Relaxed surfaces of NiTa2O6 (P42/mnm)

Miller indices refer to the conventional cell with roughly a = 4.7 Å, c = 9.1 Å. A slab's termination, or an adsorbate's site, needn't be the most stable one. Unless it was free, the lattice is the bulk crystal's, which may come from another functional.

A (110) slab (16 Ni, 96 O and 32 Ta atoms), relaxed in r2SCAN+U:
144
Lattice="9.1142 0 0 0 13.3795 0 0 0 27.6492" pbc="T T F"
O 1.565 3.345 7.425
O 4.557 3.345 7.359
O 7.549 3.345 7.425
O 1.565 10.035 7.425
O 4.557 10.035 7.359
O 7.549 10.035 7.425
Ta 3.011 3.345 8.495
Ta 6.103 3.345 8.495
Ta 3.011 10.035 8.495
Ta 6.103 10.035 8.495
O 2.941 1.287 8.645
O 6.173 1.287 8.645
Ni 0 3.345 8.626
O 2.941 5.402 8.646
O 6.174 5.402 8.646
O 2.941 7.977 8.645
O 6.173 7.977 8.645
Ni 0 10.034 8.626
O 2.941 12.092 8.646
O 6.174 12.092 8.646
O 0 1.224 8.681
O 0 5.466 8.681
O 0 7.914 8.681
O 0 12.155 8.681
Ta 1.547 0 9.019
Ni 4.557 0 8.976
Ta 7.567 0 9.019
Ta 1.547 6.69 9.019
Ni 4.557 6.69 8.976
Ta 7.567 6.69 9.019
O 4.557 3.344 9.936
O 4.557 10.034 9.936
O 1.617 3.344 10.091
O 7.497 3.344 10.091
O 1.617 10.034 10.091
O 7.497 10.034 10.091
O 1.557 0 10.857
O 7.557 0 10.857
O 1.557 6.69 10.857
O 7.557 6.69 10.857
O 4.557 0 10.974
O 4.557 6.69 10.974
Ni 4.557 3.344 11.902
Ni 4.557 10.034 11.902
Ta 1.538 3.344 11.974
Ta 7.576 3.344 11.974
Ta 1.538 10.034 11.974
Ta 7.576 10.034 11.974
O 2.956 1.968 12.127
O 6.158 1.968 12.127
O 0 2.073 12.103
O 0 4.616 12.102
O 2.956 4.722 12.126
O 6.158 4.722 12.126
O 2.956 8.657 12.127
O 6.158 8.657 12.127
O 0 8.763 12.103
O 0 11.306 12.102
O 2.956 11.411 12.126
O 6.158 11.411 12.126
Ni 0 0 12.281
Ta 3.039 0 12.318
Ta 6.075 0 12.318
Ni 0 6.689 12.281
Ta 3.039 6.689 12.318
Ta 6.075 6.689 12.318
O 4.557 -0.001 13.541
O 4.557 6.689 13.541
O 1.592 -0.001 13.564
O 7.522 -0.001 13.564
O 1.592 6.689 13.564
O 7.522 6.689 13.564
O 1.592 3.345 14.084
O 4.557 3.345 14.107
O 7.522 3.345 14.084
O 1.592 10.035 14.084
O 4.557 10.035 14.107
O 7.522 10.035 14.084
Ta 3.039 3.345 15.33
Ta 6.075 3.345 15.33
Ta 3.039 10.035 15.33
Ta 6.075 10.035 15.33
Ni 0 3.345 15.367
Ni 0 10.034 15.367
O 0 1.272 15.545
O 2.956 1.377 15.521
O 6.158 1.377 15.521
O 2.957 5.313 15.522
O 6.158 5.313 15.522
O 0 5.418 15.546
O 0 7.962 15.545
O 2.956 8.067 15.521
O 6.158 8.067 15.521
O 2.957 12.003 15.522
O 6.158 12.003 15.522
O 0 12.108 15.546
Ta 1.538 0 15.674
Ni 4.557 0 15.746
Ta 7.576 0 15.674
Ta 1.538 6.69 15.674
Ni 4.557 6.69 15.746
Ta 7.576 6.69 15.674
O 4.557 3.345 16.674
O 4.557 10.034 16.674
O 1.557 3.345 16.791
O 7.557 3.345 16.791
O 1.557 10.034 16.791
O 7.557 10.034 16.791
O 1.617 0 17.557
O 7.497 0 17.557
O 1.617 6.69 17.557
O 7.497 6.69 17.557
O 4.557 0 17.712
O 4.557 6.69 17.712
Ta 1.547 3.345 18.629
Ta 7.567 3.345 18.629
Ta 1.547 10.035 18.629
Ta 7.567 10.035 18.629
Ni 4.557 3.345 18.673
Ni 4.557 10.035 18.673
Ni 0 0 19.022
O 0 2.121 18.968
O 2.941 2.058 19.002
O 6.174 2.058 19.002
O 0 4.569 18.967
O 2.941 4.632 19.002
O 6.173 4.632 19.002
Ni 0 6.69 19.022
O 2.941 8.747 19.002
O 6.174 8.747 19.002
O 0 8.811 18.968
O 0 11.259 18.967
O 2.941 11.322 19.002
O 6.173 11.322 19.002
Ta 3.011 0 19.153
Ta 6.103 0 19.153
Ta 3.011 6.69 19.153
Ta 6.103 6.69 19.153
O 1.565 0 20.223
O 7.549 0 20.223
O 1.565 6.689 20.223
O 7.549 6.689 20.223
O 4.557 0 20.289
O 4.557 6.69 20.289

A (100) slab (8 Ni, 48 O and 16 Ta atoms), relaxed in r2SCAN+U:
72
Lattice="4.7304 0 0 0 9.1142 0 0 0 33.3758" pbc="T T F"
O 4.167 1.614 7.379
O 3.962 4.557 7.444
O 4.167 7.501 7.379
Ni 4.728 0 8.412
Ta 4.577 3.02 8.439
Ta 4.577 6.094 8.439
O 1.083 4.557 9.118
O 1.077 1.632 9.305
O 1.077 7.482 9.305
O 3.339 2.98 9.844
O 3.339 6.134 9.844
O 3.285 0 9.917
Ni 2.3 4.557 10.735
Ta 2.302 1.518 10.778
Ta 2.302 7.596 10.778
O 1.398 0 11.653
O 1.359 2.969 11.715
O 1.359 6.145 11.715
O 3.73 1.599 12.19
O 3.782 4.557 12.246
O 3.73 7.516 12.19
Ta 4.686 3.024 13.137
Ta 4.686 6.09 13.137
Ni 4.674 0 13.153
O 0.869 4.557 14.033
O 0.928 1.589 14.089
O 0.928 7.525 14.089
O 3.227 0 14.612
O 3.294 2.966 14.552
O 3.294 6.148 14.552
Ta 2.321 1.539 15.505
Ni 2.325 4.557 15.504
Ta 2.321 7.576 15.505
O 1.421 0 16.399
O 1.36 2.967 16.46
O 1.36 6.148 16.46
O 3.725 1.59 16.916
O 3.725 7.524 16.916
O 3.786 4.557 16.977
Ni 4.69 0 17.872
Ta 4.686 3.019 17.871
Ta 4.686 6.096 17.871
O 0.928 1.591 18.823
O 0.861 4.557 18.764
O 0.928 7.523 18.823
O 3.234 0 19.343
O 3.294 2.968 19.287
O 3.294 6.146 19.287
Ta 2.321 1.533 20.239
Ni 2.309 4.557 20.223
Ta 2.321 7.581 20.239
O 1.416 0 21.13
O 1.365 2.958 21.186
O 1.365 6.156 21.186
O 3.724 1.588 21.661
O 3.763 4.557 21.723
O 3.724 7.526 21.661
Ni 4.665 0 22.64
Ta 4.667 3.039 22.598
Ta 4.667 6.075 22.598
O 0.974 1.577 23.531
O 0.919 4.557 23.458
O 0.974 7.537 23.531
O 3.442 2.925 24.071
O 3.442 6.189 24.071
O 3.448 0 24.257
Ta 2.212 1.537 24.937
Ta 2.212 7.577 24.937
Ni 2.363 4.557 24.963
O 1.597 0 25.932
O 1.802 2.944 25.997
O 1.802 6.171 25.997

A (111) slab (16 Ni, 96 O and 32 Ta atoms), relaxed in r2SCAN+U:
144
Lattice="10.2686 0 0 4.3582 12.6498 0 0 0 27.4603" pbc="T T F"
O 11.824 6.455 6.831
O 9.797 0.94 7.144
O 6.651 8.419 7.827
O 4.466 2.021 7.871
O 5.113 10.714 7.856
O 10.866 10.486 8.042
O 8.44 4.135 8.131
Ta 2.56 6.199 8.204
O 4.278 7.088 8.176
Ta 4.831 12.536 8.24
Ni 8.994 2.329 8.259
O 3.323 4.43 8.308
O 2.222 0.617 8.394
Ta 4.938 8.901 8.639
O 7.362 1.243 8.692
Ta 2.83 2.569 8.755
O 9.389 7.4 8.793
Ni 5.158 5.332 9.139
O 11.276 3.002 9.164
Ta 5.702 1.686 9.323
Ta 7.82 8.071 9.306
Ni 7.56 11.733 9.29
O 3.261 9.392 9.388
O 8.366 9.972 9.437
O 6.11 3.619 9.502
O 6.943 6.191 9.464
O 9.346 12.485 9.465
Ta 10.258 10.677 9.639
Ta 7.908 4.56 9.807
O 9.98 0.058 9.904
O 12.061 6.496 9.888
O 5.821 8.746 10.234
O 3.684 2.304 10.314
O 8.846 2.685 10.365
Ni 8.129 0.743 10.631
O 9.64 5.108 10.572
Ni 10.267 7.114 10.6
O 11.008 9.051 10.572
O 11.893 11.448 10.56
O 4.428 5.571 10.945
O 6.654 11.873 11.007
Ta 10.551 3.426 11.124
Ta 12.715 9.771 11.148
O 6.293 1.432 11.246
O 8.401 7.766 11.256
O 1.983 4.293 11.501
O 1.109 1.7 11.597
O 3.3 8.029 11.69
O 4.189 10.638 11.67
O 7.141 4.609 11.841
Ta 2.653 6.198 11.794
O 9.361 10.949 11.921
Ta 4.863 12.459 11.879
Ni 2.952 2.526 12.177
Ni 5.145 8.875 12.179
O 9.056 0.445 12.445
O 11.215 6.748 12.44
Ta 5.512 5.191 12.59
Ta 7.766 11.487 12.621
O 3.945 0.764 12.7
O 4.818 3.316 12.695
O 6.107 7.089 12.683
O 7.002 9.661 12.743
O 9.922 3.606 12.95
Ta 5.683 1.596 13.08
Ta 7.858 7.915 13.087
O 12.146 9.957 13.051
O 3.626 5.779 13.357
O 5.847 12.154 13.428
O 7.41 2.326 13.746
Ni 8.067 4.293 13.706
O 8.764 6.253 13.707
O 10.952 12.579 13.713
O 9.597 8.651 13.751
Ni 10.294 10.611 13.752
O 2.246 2.75 14.03
O 4.467 9.126 14.102
Ta 8.321 0.658 14.379
O 6.215 4.947 14.409
Ta 10.503 6.99 14.372
O 8.44 11.298 14.507
O 11.359 5.243 14.715
O 10.058 1.491 14.758
Ta 10.595 3.417 14.837
O 12.254 7.816 14.776
O 13.544 11.588 14.763
Ta 12.849 9.713 14.87
O 4.947 1.81 15.014
O 7.146 8.157 15.018
Ni 2.947 6.03 15.28
Ni 5.141 12.378 15.282
O 9.001 3.956 15.537
Ta 3.23 2.445 15.58
O 11.22 10.296 15.617
Ta 5.44 8.706 15.666
O 3.903 4.267 15.789
O 4.792 6.875 15.769
O 2.626 0.554 15.862
O 6.109 10.612 15.959
O 7.711 0.822 16.213
O 9.96 7.138 16.202
Ta 5.645 5.134 16.311
Ta 7.811 11.478 16.333
O 1.439 3.031 16.452
O 3.664 9.333 16.514
Ni 5.875 1.512 16.827
O 6.468 3.456 16.898
O 7.353 5.853 16.887
Ni 8.094 7.791 16.859
O 8.721 9.796 16.887
O 9.516 12.219 17.091
O 4.41 12.6 17.144
O 2.271 6.159 17.225
O 4.023 2.196 17.555
O 6.3 8.408 17.571
Ta 10.453 10.345 17.653
Ta 8.104 4.226 17.82
O 9.016 2.419 17.995
O 9.995 4.933 18.021
O 11.418 8.714 17.995
O 12.251 11.285 17.958
Ta 8.303 0.568 18.135
O 4.831 5.513 18.071
Ni 10.802 3.171 18.168
Ta 10.54 6.834 18.153
Ni 13.203 9.572 18.321
O 7.09 11.905 18.296
O 8.971 7.504 18.666
Ta 5.265 12.336 18.704
O 6.642 1.012 18.766
Ta 3.154 6.004 18.82
O 1.513 1.638 19.065
O 4.772 10.474 19.15
Ta 3.262 2.369 19.22
Ni 9.362 12.576 19.194
O 3.814 7.817 19.283
Ta 5.533 8.705 19.255
O 9.918 10.77 19.327
O 7.494 4.417 19.416
O 9.539 0.233 19.588
O 2.979 4.191 19.604
O 11.709 6.486 19.632
O 4.207 1.316 20.315
O 6.536 8.447 20.628
